Relaxed structures: Pm-3m ScAl3(111) on R-3m SrSn2As2(0001)

4 cells of ScAl3(111) on 7 of SrSn2As2(0001), with [01-1] along [41-50]; the film is strained by −3.0% and −3.0% in the plane and +1.4% along its normal. The learned potential PET-MAD placed the film on the substrate, for up to three pairs of terminations. DFT then relaxed up to 6 Å on each side of the interface, with the rest of the substrate held and the rest of the film rigid, and the same atoms of each slab alone.

The interface (60 Al, 28 As, 20 Sc, 28 Sn and 14 Sr atoms), relaxed in r2SCAN+rVV10:
150
Lattice="-2.1149 10.9892 0 -8.4595 -7.3261 0 0 0 40.96" pbc="T T F"
Sn -8.461 -4.881 6.569
Sn -6.346 -1.218 6.569
Sn -2.116 -1.218 6.569
Sn -8.461 2.445 6.569
Sn -4.231 2.445 6.569
Sn -6.346 6.108 6.569
Sn -2.116 6.108 6.569
As -6.345 -3.659 7.956
As -8.46 0.005 7.956
As -4.23 0.005 7.956
As 0 0.004 7.956
As -6.345 3.668 7.956
As -2.115 3.667 7.956
As -4.23 7.331 7.956
Sr -8.46 -2.438 9.886
Sr -4.231 -2.438 9.886
Sr -6.345 1.225 9.886
Sr -2.116 1.225 9.886
Sr -8.46 4.888 9.886
Sr -4.231 4.888 9.886
Sr -2.116 8.551 9.886
As -8.459 -4.884 11.859
As -6.345 -1.221 11.859
As -2.115 -1.221 11.859
As -8.459 2.442 11.859
As -4.23 2.442 11.859
As -6.345 6.105 11.859
As -2.115 6.105 11.859
Sn -6.345 -3.663 13.215
Sn -8.459 0 13.215
Sn -4.23 0 13.215
Sn 0 0 13.215
Sn -6.345 3.663 13.215
Sn -2.115 3.663 13.215
Sn -4.23 7.326 13.215
Sn -8.459 -2.442 15.454
Sn -4.23 -2.442 15.454
Sn -6.345 1.221 15.454
Sn -2.115 1.221 15.454
Sn -8.459 4.884 15.454
Sn -4.23 4.884 15.454
Sn -2.115 8.547 15.454
As -8.459 -4.884 16.81
As -6.345 -1.221 16.81
As -2.115 -1.221 16.81
As -8.459 2.442 16.81
As -4.23 2.442 16.81
As -6.345 6.105 16.81
As -2.115 6.105 16.81
Sr -6.325 -3.658 18.772
Sr -8.474 -0.031 18.759
Sr -4.234 -0.021 18.771
Sr -0.023 0.029 18.753
Sr -6.311 3.664 18.76
Sr -2.117 3.665 18.825
Sr -4.25 7.341 18.774
As -8.433 4.872 20.636
As -2.129 8.579 20.639
As -6.362 1.191 20.658
As -8.406 -2.535 20.815
As -2.224 1.226 20.814
As -4.182 4.977 20.828
As -4.232 -2.438 20.904
Sn -8.421 -4.972 22.129
Sn -2.006 -1.283 22.133
Sn -6.353 -1.111 22.129
Sn -4.322 2.449 22.137
Sn -6.458 6.042 22.126
Sn -2.065 6.189 22.138
Sn -8.464 2.445 22.261
Sc -4.249 -2.437 24.656
Al -3.725 7.618 24.733
Al -6.39 -4.25 24.765
Al -9.013 -3.334 24.838
Al -6.949 -1.558 24.825
Al -2.15 -0.541 24.829
Al -4.752 0.314 24.764
Al -7.44 1.214 24.796
Al -2.635 2.144 24.823
Al -10.074 2.155 24.785
Al -7.933 3.973 24.774
Al -3.215 4.878 24.837
Al -5.772 5.776 24.834
Sc -8.469 -6.08 24.882
Sc -9.565 -0.599 24.889
Sc -5.292 3.038 24.892
Al -7.938 -4.544 27.216
Al -5.825 -2.746 27.189
Al -8.489 -1.831 27.243
Al -3.736 -0.922 27.195
Sc -6.369 -0.008 27.231
Al -9.014 0.927 27.224
Al -1.604 0.931 27.249
Al -4.237 1.814 27.218
Al -6.896 2.748 27.224
Al -9.538 3.669 27.223
Sc -7.415 5.505 27.229
Al -2.698 6.418 27.215
Al -5.314 7.346 27.188
Sc -3.205 9.17 27.226
Sc -2.137 3.67 27.28
Al -4.775 4.578 27.252
Al -6.894 -5.789 29.621
Al -4.779 -3.957 29.621
Sc -7.423 -3.042 29.621
Al -2.665 -2.126 29.621
Al -5.308 -1.21 29.621
Al -7.952 -0.294 29.621
Al -0.55 -0.294 29.621
Sc -3.193 0.622 29.621
Al -5.837 1.537 29.621
Sc -8.48 2.453 29.621
Al -1.078 2.453 29.621
Al -3.722 3.369 29.621
Al -6.366 4.285 29.621
Al -1.607 5.2 29.621
Sc -4.251 6.116 29.621
Al -2.136 7.948 29.621
Sc -8.483 -6.094 31.955
Al -6.372 -4.257 32.02
Al -9.005 -3.345 32.018
Sc -4.253 -2.431 31.955
Al -6.899 -1.524 32.019
Sc -9.54 -0.599 31.955
Al -2.143 -0.594 32.02
Al -4.775 0.318 32.018
Al -7.43 1.237 32.02
Al -10.062 2.149 32.018
Al -2.67 2.139 32.019
Sc -5.311 3.064 31.955
Al -7.957 3.971 32.019
Al -3.2 4.901 32.02
Al -5.833 5.813 32.018
Al -3.727 7.634 32.019
Sc -6.37 0.01 34.344
Sc -2.141 3.673 34.344
Sc -7.428 5.505 34.344
Sc -3.198 9.168 34.344
Al -7.951 -4.553 34.46
Al -5.853 -2.739 34.458
Al -8.474 -1.833 34.458
Al -3.721 -0.89 34.46
Al -9.008 0.942 34.46
Al -1.624 0.924 34.458
Al -4.245 1.83 34.458
Al -6.911 2.756 34.458
Al -9.532 3.662 34.458
Al -4.779 4.605 34.46
Al -2.681 6.419 34.458
Al -5.302 7.325 34.458

The strained slab of Pm-3m ScAl3(111) alone (60 Al and 20 Sc atoms), relaxed in r2SCAN+rVV10:
80
Lattice="-2.1149 10.9892 0 -8.4595 -7.3261 0 0 0 23.04" pbc="T T F"
Al -6.394 -4.271 6.611
Al -9 -3.368 6.611
Al -6.907 -1.538 6.591
Al -2.164 -0.608 6.611
Al -4.77 0.295 6.611
Al -7.451 1.224 6.611
Al -10.057 2.127 6.611
Al -2.677 2.125 6.591
Al -7.964 3.956 6.591
Al -3.222 4.887 6.611
Al -5.827 5.79 6.611
Al -3.735 7.62 6.591
Sc -8.491 -6.11 6.811
Sc -4.261 -2.447 6.811
Sc -9.548 -0.615 6.811
Sc -5.318 3.048 6.811
Al -7.956 -4.568 9.108
Al -5.864 -2.759 9.104
Al -8.482 -1.852 9.104
Al -3.726 -0.905 9.108
Al -9.014 0.927 9.108
Al -1.634 0.904 9.104
Al -4.252 1.811 9.104
Al -6.921 2.735 9.104
Al -9.539 3.642 9.104
Al -4.784 4.59 9.108
Al -2.692 6.398 9.104
Al -5.309 7.305 9.104
Sc -6.378 -0.01 9.163
Sc -2.148 3.652 9.163
Sc -7.435 5.484 9.163
Sc -3.205 9.147 9.163
Al -6.902 -5.799 11.519
Al -4.787 -3.967 11.519
Sc -7.431 -3.051 11.519
Al -2.672 -2.136 11.519
Al -5.316 -1.22 11.519
Al -7.959 -0.304 11.519
Al -0.557 -0.304 11.519
Sc -3.201 0.612 11.519
Al -5.845 1.528 11.519
Sc -8.488 2.443 11.519
Al -1.086 2.443 11.519
Al -3.73 3.359 11.519
Al -6.373 4.275 11.519
Al -1.615 5.191 11.519
Sc -4.258 6.106 11.519
Al -2.144 7.938 11.519
Sc -8.491 -6.104 13.854
Al -6.38 -4.267 13.919
Al -9.013 -3.355 13.917
Sc -4.261 -2.441 13.854
Al -6.907 -1.534 13.918
Sc -9.548 -0.609 13.854
Al -2.15 -0.604 13.919
Al -4.783 0.308 13.917
Al -7.438 1.228 13.919
Al -10.07 2.14 13.917
Al -2.677 2.129 13.918
Sc -5.318 3.054 13.854
Al -7.965 3.961 13.918
Al -3.208 4.891 13.919
Al -5.84 5.803 13.917
Al -3.735 7.624 13.918
Sc -6.378 0 16.243
Sc -2.148 3.663 16.243
Sc -7.436 5.495 16.243
Sc -3.206 9.158 16.243
Al -7.959 -4.563 16.359
Al -5.861 -2.749 16.357
Al -8.482 -1.842 16.357
Al -3.729 -0.9 16.359
Al -9.016 0.932 16.359
Al -1.631 0.914 16.357
Al -4.252 1.821 16.357
Al -6.919 2.746 16.357
Al -9.54 3.652 16.357
Al -4.786 4.595 16.359
Al -2.689 6.409 16.357
Al -5.31 7.315 16.357
